Relaxed structures: amorphous Al64Sr36 oxynitride with 21% N

A learned potential made each cell by melting and quenching, and DFT then relaxed it at 0 K.

A cell of the glass, with its volume free (Al29N11O43Sr16), relaxed in r2SCAN+rVV10:
99
Lattice="11.0975 0 0 0 11.0975 0 0 0 11.0975" pbc="T T T"
O 8.138 1.738 -0.001
O 8.955 7.333 0.141
Al 0.799 10.239 0.175
Sr 6.679 6.328 0.318
O 0.201 8.575 0.349
Sr 4.721 10.083 0.501
O 2.156 2.234 0.621
N 11.051 5.434 0.995
O 4.789 7.814 1.232
Al 9.822 8.271 1.394
N 10.391 2.549 1.517
Al 0.856 1.639 1.717
O 4.971 4.01 1.694
O 9.306 9.885 1.926
N 0.79 10.929 1.867
Sr 2.576 4.285 2.13
Al 10.28 4.213 2.179
O 2.085 6.81 2.194
Sr 8.395 1.386 2.47
Al 0.448 6.364 2.472
O 7.331 7.31 2.463
Al 5.738 8.005 2.663
O 6.015 9.778 2.752
N 8.646 4.493 2.929
Sr 2.568 8.987 3.034
O 6.069 1.641 3.08
N 10.137 7.407 3.133
O 3.692 0.161 3.225
Al 5.286 3.209 3.171
Al 10.629 10.469 3.163
O 1.424 2.199 3.31
Al 8.526 6.318 3.271
O 0.378 4.839 3.517
Al 5.402 0.08 3.563
Al 2.732 1.364 4.029
O 9.576 0.362 4.229
O 3.836 2.777 4.229
O 5.337 7.475 4.297
O 6.089 4.154 4.422
N 0.568 9.649 4.54
Al 7.892 4.235 4.558
Al 10.883 8.038 4.815
O 3.833 5.427 4.936
Al 5.639 5.856 5.044
N 7.718 6.081 5.023
Sr 7.382 8.673 4.974
Sr 10.788 2.312 5.147
Al 0.557 5.249 5.222
O 1.062 6.904 5.337
O 5.853 10.986 5.262
Al 3.27 3.923 5.54
O 3.327 9.469 5.499
O 8.234 2.874 5.619
O 2.209 0.926 5.727
Al 1.723 10.201 5.835
O 1.559 3.982 5.87
Sr 5.936 2.214 6.045
O 9.645 7.86 6.098
O 10.241 4.963 6.221
Al 8.984 6.21 6.35
Al 4.725 10.129 6.35
Sr 3.247 7.235 6.486
Sr 8.536 0.208 6.564
O 5.426 5.806 6.915
O 5.813 8.916 6.99
N 3.9 3.215 7.12
Al 3.006 1.625 7.303
O 10.332 1.366 7.352
O 1.5 9.65 7.53
N 4.09 0.112 7.705
O 8.219 5.817 7.857
Sr 8.615 3.367 8.109
Al 4.385 4.703 8.086
O 6.785 1.503 8.167
Al 6.571 6.06 8.267
O 8.33 9.533 8.262
Sr 1.006 4.326 8.387
Sr 10.465 8.451 8.503
Al 6.684 8.99 8.524
O 3.033 5.689 8.612
N 1.896 1.387 8.744
Al 2.47 10.6 8.658
Al 5.457 0.604 8.894
Al 0.047 1.234 8.896
O 5.812 4.707 9.183
O 6.406 7.451 9.276
O 10.992 6.236 9.36
O 10.514 2.73 9.599
O 6.106 10.233 9.663
O 10.816 10.909 9.928
O 4.565 1.365 10.256
Al 2.78 1.253 10.443
N 2.508 10.394 10.486
O 8.723 4.475 10.634
Sr 8.502 10.55 10.588
Al 9.912 5.867 10.728
Sr 1.911 6.94 10.817
Sr 6.149 3.037 10.92
Al 9.515 2.872 11.042

A cell of the glass, with its volume free (Al30N12O44Sr17), relaxed in r2SCAN+rVV10:
103
Lattice="11.2706 0 0 0 11.2706 0 0 0 11.2706" pbc="T T T"
Sr 7.635 3.74 0.037
O 6.384 1.328 0.31
Al 2.493 3.136 0.324
O 9.125 1.739 0.532
O 7.77 6.73 0.518
O 5.09 7.375 0.518
Sr 3.443 9.042 0.516
Al 9.451 6.493 0.914
O 3.644 4.28 1.085
O 9.411 4.772 1.192
Al 11.205 8.413 1.154
Al 7.768 0.981 1.346
O 10.806 10.107 1.292
Al 6.34 6.628 1.525
Sr 10.798 2.873 1.741
O 1.581 8.238 1.717
O 6.194 4.902 1.877
O 2.276 2.202 2.014
Sr 4.854 1.421 2.1
N 7.845 10.532 2.075
Sr 1.593 5.775 2.159
O 9.988 7.632 2.157
Al 4.564 4.677 2.523
O 7.512 2.206 2.644
Al 9.628 10.439 2.602
Al 6.652 9.393 2.913
N 4.676 9.722 2.879
O 3.856 6.255 3.033
Sr 1.526 10.785 3.024
O 10.621 0.626 3.146
N 6.411 7.498 3.139
Al 4.533 7.865 3.424
O 10.889 5.453 3.501
Sr 8.225 4.743 3.562
Al 2.585 2.709 3.756
N 4.267 3.495 3.899
O 9.955 3.024 4.22
Al 7.25 1.681 4.274
O 9.626 9.731 4.258
O 1.546 3.928 4.419
Sr 10.705 7.579 4.438
N 5.605 0.956 4.456
Al 10.155 1.355 4.644
Al 5.137 10.519 4.587
O 2.43 1.23 4.713
Al 11.127 4.25 4.683
Al 7.001 7.476 4.928
O 1.28 9.365 4.948
N 6.673 9.426 4.938
O 8.517 0.763 5.101
O 3.866 7.954 5.071
Al 5.189 2.579 5.207
O 8.581 6.807 5.191
O 6.912 3.115 5.319
Al 8.281 10.228 5.281
Sr 3.567 5.533 5.508
Al 2.75 9.08 5.795
O 3.882 10.513 5.879
O 11.001 1.278 6.17
O 6.086 6.502 6.168
Al 3.12 0.815 6.281
O 10.607 4.593 6.33
O 4.232 2.185 6.75
Sr 11.149 10.105 6.726
O 1.609 6.202 6.776
O 8.776 9.842 6.895
Sr 8.726 2.688 7.232
Sr 5.233 8.601 7.314
Al 0.712 4.837 7.377
Al 0.714 1.885 7.492
Sr 9.12 6.284 7.496
N 2.588 8.846 7.602
Al 6.087 5.557 7.729
O 4.496 4.741 7.774
N 2.032 0.584 7.85
N 1.722 3.413 7.877
Al 1.557 7.433 8.023
O 11.047 7.829 8.006
Al 3.567 3.282 8.11
O 7.484 4.59 8.19
Al 8.116 10.413 8.396
O 8.223 0.848 8.689
O 6.439 10.028 8.726
Al 2.179 10.175 8.749
O 10.779 2.278 8.752
O 11.115 5.064 8.936
O 5.909 6.869 8.903
Sr 5.825 1.005 9.364
O 0.62 9.846 9.531
Al 0.624 3.395 9.628
O 2.007 6.803 9.623
Al 10.646 8.57 9.574
O 9.115 9.448 9.553
Al 2.638 1.215 9.657
N 3.749 2.657 9.868
O 3.257 10.841 10.034
Sr 4.116 5.65 10.238
Sr 10.303 0.411 10.329
Al 0.602 5.944 10.309
Sr 6.935 8.453 10.454
O 1.313 1.856 10.65
N 10.733 7.287 10.942
N 1.127 4.392 11.171

A cell of the glass, with its volume free (Al30N12O44Sr17), relaxed in r2SCAN+rVV10:
103
Lattice="11.3193 0 0 0 11.3193 0 0 0 11.3193" pbc="T T T"
Sr 8.849 3.103 0.454
O 3.409 5.371 0.805
Sr 8.691 7.572 0.793
O 6.944 9.7 0.79
O 0.013 3.939 1.046
Al 8.102 11.04 1.009
O 7.297 1.255 1.089
O 10.978 1.372 1.18
Al 1.079 2.409 1.263
Al 0.956 8.691 1.273
N 2.645 1.42 1.423
Sr 5.536 4.843 1.736
O 10.938 7.698 1.833
O 2.602 8.287 1.883
O 0.696 10.308 1.968
O 9.268 10.576 2.176
Al 10.778 0.147 2.425
Sr 3.047 10.524 2.49
N 8.597 5.99 2.619
Al 11.02 3.914 2.872
O 1.264 3.024 3.047
Sr 2.465 6.167 2.967
Al 2.873 2.173 3.097
Al 10.197 6.742 3.1
Sr 6.4 2.009 3.202
O 4.157 3.279 3.417
N 9.449 3.227 3.51
O 0.082 5.491 3.504
O 4.863 6.335 3.608
Sr 5.616 8.641 3.841
Al 8.45 4.721 3.933
N 5.29 11.26 3.909
O 10.633 0.663 4.113
O 6.761 4.297 4.356
O 2.668 1.02 4.491
Sr 9.114 9.921 4.45
O 9.849 7.638 4.627
Al 9.476 1.927 4.801
Al 5.824 5.708 4.918
O 2.018 7.03 5.143
Al 3.952 11.284 5.121
O 3.419 9.61 5.232
N 7.889 1.02 5.277
O 6.835 7.076 5.449
Al 6.427 11.299 5.365
Sr 3.12 3.859 5.609
O 8.914 5.284 5.635
O 6.977 9.676 5.585
Al 8.563 7.003 5.706
Sr 0.028 5.951 5.832
Sr 0.747 0.482 6.112
Al 2.545 8.335 6.111
O 5.049 5.18 6.428
O 4.927 0.345 6.631
O 10.034 10.445 6.581
N 9.815 2.108 6.714
Al 8.858 0.51 6.853
O 1.237 9.376 6.892
Sr 7.461 3.77 7.002
O 9.251 7.789 7.2
O 2.898 2.247 7.32
O 2.499 5.322 7.382
O 3.771 7.761 7.44
Al 10.836 8.983 7.416
Sr 6.13 8.65 7.475
O 0.178 4.276 7.639
Al 4.066 5.957 7.712
Al 4.356 1.444 7.927
Al 10.73 2.777 8.142
O 0.381 7.235 8.113
O 7.88 11.298 8.226
Al 1.11 5.58 8.337
O 0.523 1.37 8.539
O 5.678 2.479 8.47
O 7.207 6.472 8.531
Al 8.709 7.34 8.843
Al 2.086 2.025 8.899
Sr 2.806 9.746 8.896
O 10.371 9.578 9.011
Al 8.8 10.261 9.285
N 4.497 5.275 9.446
N 3.437 0.853 9.507
O 7.802 8.8 9.562
O 10.341 3.296 9.819
Al 5.515 3.612 9.863
O 5.048 9.463 9.855
Al 6.342 5.877 9.96
Al 0.272 7.404 9.959
O 9.854 6.943 10.092
N 1.254 5.703 10.152
Sr 6.205 0.665 10.256
N 1.977 3.093 10.485
Al 0.344 4.143 10.62
N 7.002 4.332 10.59
Al 2.926 4.791 10.558
Sr 0.098 11.141 10.628
Al 6.394 8.831 10.71
N 1.231 8.753 10.752
O 8.918 11.144 10.763
Al 3.327 1.857 11.128
O 4.838 2.689 11.189
O 6.167 7.165 11.187
Sr 3.546 7.557 11.162

A cell of the glass, with its volume free (Al29N11O43Sr16), relaxed in r2SCAN+rVV10:
99
Lattice="11.159 0 0 0 11.159 0 0 0 11.159" pbc="T T T"
Sr 9.145 1.082 0.109
O 7.315 4.542 0.096
N 5.498 2.167 0.231
Sr 1.802 1.626 0.254
O 10.217 3.572 0.395
N 2.159 9.048 0.416
Al 3.788 10.148 0.615
O 9.463 6.193 0.833
O 3.876 6.808 1.284
O 6.689 7.522 1.288
O 8.089 10.197 1.516
O 3.478 0.537 1.698
Sr 2.333 4.751 1.887
Al 4.832 1.882 1.956
Al 1.464 8.599 2.003
Al 5.16 7.758 2.113
Al 10.403 3.403 2.231
N 4.743 9.575 2.186
O 9.103 2.183 2.275
O 0.882 2.776 2.263
O 0.872 6.997 2.278
Al 6.441 10.387 2.325
Al 10.343 6.44 2.384
Sr 7.597 5.808 2.734
O 4.01 3.208 2.779
N 6.235 1.004 2.902
O 9.383 7.854 2.957
Al 8.739 9.483 3.013
Al 7.674 2.166 3.213
Al 3.401 10.528 3.161
N 10.079 4.912 3.369
N 1.76 9.683 3.351
O 5.5 7.018 3.675
O 7.155 3.733 3.897
N 7.134 9.686 3.993
O 9.962 10.31 4.004
Sr 1.956 2.266 4.381
O 3.58 0.345 4.553
Al 6.714 0.283 4.64
Sr 4.876 4.54 4.662
Al 0.583 10.191 4.656
Sr 1.62 7.09 4.792
Al 6.02 8.354 4.76
N 8.119 1.487 4.948
Al 9.635 0.492 5.245
O 0.267 0.689 5.321
N 1.158 4.477 5.336
Al 10.517 4.814 5.35
Al 7.802 3.282 5.531
O 4.52 9.014 5.457
Sr 9.23 8.541 5.722
O 0.564 8.993 5.939
O 3.384 6.077 6.02
O 6.927 7.492 5.998
Al 4.256 10.692 5.95
O 5.836 0.246 6.117
O 10.277 6.443 6.205
O 6.424 3.943 6.492
N 9.216 3.861 6.502
Al 2.45 4.654 6.577
O 9.272 10.733 6.71
N 3.692 3.289 6.78
O 3.097 0.152 7.19
Sr 4.808 7.358 7.299
Sr 8.158 6.036 7.397
Sr 7.469 0.597 7.794
Al 3.2 1.857 7.772
Al 5.338 3.34 7.752
Sr 0.175 0.236 7.901
Sr 0.736 7.392 7.988
O 1.943 5.113 8.233
O 4.717 9.542 8.225
Al 8.838 3.332 8.26
O 4.883 1.722 8.533
Al 3.252 10.356 8.682
O 1.826 1.833 8.826
O 7.116 3.009 8.828
O 9.631 1.899 8.852
O 1.744 9.557 8.86
O 6.939 7.959 9.226
Sr 0.388 3.662 9.336
O 4.977 4.409 9.279
O 9.263 4.801 9.256
Al 3.182 4.938 9.493
Al 5.858 9.303 9.531
O 3.483 6.683 9.657
O 10.783 8.282 9.927
O 6.527 10.886 9.924
Al 5.22 0.957 10.1
O 3.704 0.004 10.252
Al 6.26 3.433 10.368
Al 0.773 9.516 10.364
Sr 5.849 6.384 10.643
O 0.059 11.063 10.741
O 2.383 4.116 10.787
O 4.693 8.816 10.786
Al 9.075 4.783 11.021
Al 3.299 7.709 11.029
Sr 8.684 8.328 11.092

A cell of the glass, with its volume free (Al30N12O44Sr17), relaxed in r2SCAN+rVV10:
103
Lattice="11.2358 0 0 0 11.2358 0 0 0 11.2358" pbc="T T T"
Sr 6.336 6.048 0.282
Al 3.047 7.25 0.29
O 8.131 7.781 0.283
O 6.917 3.631 0.675
Al 1.766 1.664 0.823
Sr 10.982 10.311 0.762
Al 3.202 10.187 0.884
Al 5.911 0.529 1.146
Al 3.485 4.243 1.066
Al 8.675 4.019 1.157
O 2.686 5.824 1.179
O 11.006 7.099 1.362
N 2.501 8.534 1.483
Al 9.237 7.244 1.561
O 4.856 10.392 1.566
N 1.965 0.057 1.719
O 7.554 0.11 1.668
N 2.004 3.261 1.663
O 8.603 5.628 1.843
N 9.173 2.689 2.201
O 5.45 1.781 2.282
Al 6.046 3.391 2.298
O 4.764 4.572 2.295
Al 1.005 7.783 2.357
O 9.162 8.756 2.439
Al 8.573 1.103 2.755
Sr 6.746 9.033 2.828
O 10.041 0.105 2.903
Al 3.322 8.136 3.15
Sr 0.19 2.243 3.26
O 0.392 9.251 3.328
Al 1.668 10.595 3.394
Al 9.906 9.759 3.631
O 1.924 7.087 3.715
O 4.87 7.606 3.652
O 6.882 3.752 3.802
Sr 2.447 4.685 3.878
Sr 4.382 0.537 3.963
O 2.991 9.599 4.104
O 7.999 6.919 4.247
Sr 9.209 4.73 4.259
O 7.848 1.094 4.38
O 1.469 0.6 4.574
Sr 5.977 5.791 4.715
O 0.276 4.135 4.751
Al 6.907 2.501 5.059
O 6.186 10.293 5.199
N 9.13 9.637 5.278
Al 7.819 10.921 5.473
Al 8.484 7.89 5.607
N 5.313 1.969 5.725
Sr 0.904 8.279 5.703
Sr 4.521 8.747 5.965
O 8.091 3.207 6.192
O 3.013 3.842 6.404
O 9.943 7.144 6.398
Sr 2.192 1.44 6.62
O 6.983 7.713 6.586
Al 4.586 3.148 6.886
Sr 0.743 4.621 7.035
O 5.614 4.644 7.015
O 8.034 0.473 7.106
O 2.024 6.776 7.187
O 3.227 10.496 7.17
Sr 5.597 0.231 7.49
Al 8.39 2.161 7.57
Sr 10.085 10.446 7.966
Al 7.02 4.745 8.067
O 8.816 5.158 8.084
Al 9.597 6.734 8.074
O 4.867 8.154 8.249
Al 6.707 7.791 8.318
O 0.976 9.077 8.392
N 4.165 2.066 8.459
Sr 4.012 5.9 8.525
O 1.057 0.48 8.579
N 9.98 2.324 8.555
Al 2.241 10.335 8.621
Al 1.261 7.37 8.665
O 8.612 8.051 8.705
O 11.07 6.38 8.918
N 7.351 3.158 9.019
O 6.527 6.158 9.044
O 1.433 3.37 9.235
Al 9.133 3.833 9.263
Al 0.35 1.902 9.414
O 6.587 9.22 9.613
Al 3.139 3.024 9.657
Al 4.826 8.937 9.844
Al 4.226 0.805 9.977
O 2.232 6.956 10.02
N 3.517 10.262 10.107
Al 8.228 8.931 10.228
Al 5.943 2.964 10.339
O 9.301 10.292 10.258
N 4.358 4.089 10.588
N 5.88 1.119 10.661
O 2.896 1.626 10.737
Sr 8.59 1.298 10.878
O 9.554 4.194 10.877
O 0.18 1.433 11.123
O 4.674 7.684 11.059
Sr 0.611 5.105 11.186

A cell of the glass, with its volume free (Al30N12O44Sr17), relaxed in r2SCAN+rVV10:
103
Lattice="11.3017 0 0 0 11.3017 0 0 0 11.3017" pbc="T T T"
O 10.148 10.591 0.103
Al 2.889 11.062 0.103
O 2.61 9.307 0.153
O 10.728 2.099 0.261
O 1.069 3.972 0.314
Al 2.224 5.295 0.264
Al 0.081 0.436 0.567
Sr 4.49 2.2 0.745
O 7.075 5.998 0.728
O 10.706 7.668 1.231
Al 10.934 3.515 1.338
N 9.601 4.766 1.452
O 6.292 8.684 1.636
O 3.407 0.307 1.735
O 6.54 1.321 1.817
O 2.777 6.008 1.816
Sr 8.822 9.517 1.816
O 9.306 0.794 2.099
Sr 7.202 3.84 2.116
Al 9.931 6.381 2.139
Al 6.668 7.036 2.062
Sr 1.652 8.183 2.112
O 0.594 11.278 2.212
Al 3.931 5.188 2.81
O 8.404 7.187 2.764
N 0.052 2.806 2.943
Al 2.192 0.156 3.012
Al 7.828 1.041 2.998
O 3.405 3.527 2.977
N 5.598 5.856 3.145
Sr 5.285 10.456 3.109
Al 10.723 1.057 3.15
Al 1.703 3.085 3.645
O 2.659 9.842 3.582
O 10.645 6.4 3.849
O 7.715 10.758 3.786
O 8.002 2.494 3.929
N 1.987 1.353 4.37
Al 9.03 7.086 4.456
Sr 9.838 3.791 4.69
O 1.546 4.558 4.723
N 10.383 0.274 4.753
Al 6.316 5.501 4.815
O 8.073 5.731 4.986
Al 0.761 6.125 4.996
O 9.233 8.703 4.996
O 1.767 7.602 5.068
Al 8.961 10.48 5.061
Al 2.421 9.287 5.215
O 5.334 0.345 5.274
O 5.802 3.899 5.433
Al 0.707 0.551 5.532
Sr 3.959 2.286 5.544
O 3.981 9.269 6.042
Sr 7.292 1.85 6.149
O 5.643 6.33 6.248
O 1.339 10.277 6.183
O 11.3 5.951 6.557
O 8.12 10.667 6.605
Al 4.738 10.762 6.659
O 9.39 2.836 6.844
Sr 6.83 8.435 6.839
O 0.662 1.661 6.903
Al 5.459 4.69 7.008
Sr 10.895 8.427 7.006
Sr 3.435 7.016 7.073
Sr 1.302 3.974 7.34
O 4.044 0.847 7.582
O 8.844 7.418 7.573
N 3.821 4.575 7.727
Al 10.441 1.874 7.873
O 6.779 4.162 8.024
Sr 9.247 5.008 8.008
O 5.629 10.261 8.119
Al 8.293 11.07 8.313
Sr 1.874 0.206 8.428
N 10.073 0.253 8.632
N 7.111 1.119 8.862
Al 5.259 0.669 8.959
O 10.961 3.109 9.059
O 3.313 8.038 9.132
O 2.202 2.753 9.244
O 6.629 7.543 9.186
Al 8.369 7.728 9.231
Al 6.829 2.901 9.279
Al 3.669 3.61 9.253
O 8.559 9.537 9.399
O 5.065 2.564 9.608
N 0.202 8.718 9.596
Al 10.297 10.115 9.735
Sr 5.767 5.6 10.076
Al 1.94 8.294 10.125
N 9.354 6.514 10.227
Sr 5.217 9.066 10.324
O 4.365 0.078 10.431
Al 0.826 2.552 10.361
N 7.633 3.71 10.684
Al 10.906 7.315 10.743
N 1.498 0.743 10.814
O 3.652 4.591 10.804
O 1.364 6.708 10.878
Sr 8.517 1.335 11.099
Al 8.553 5.205 11.257
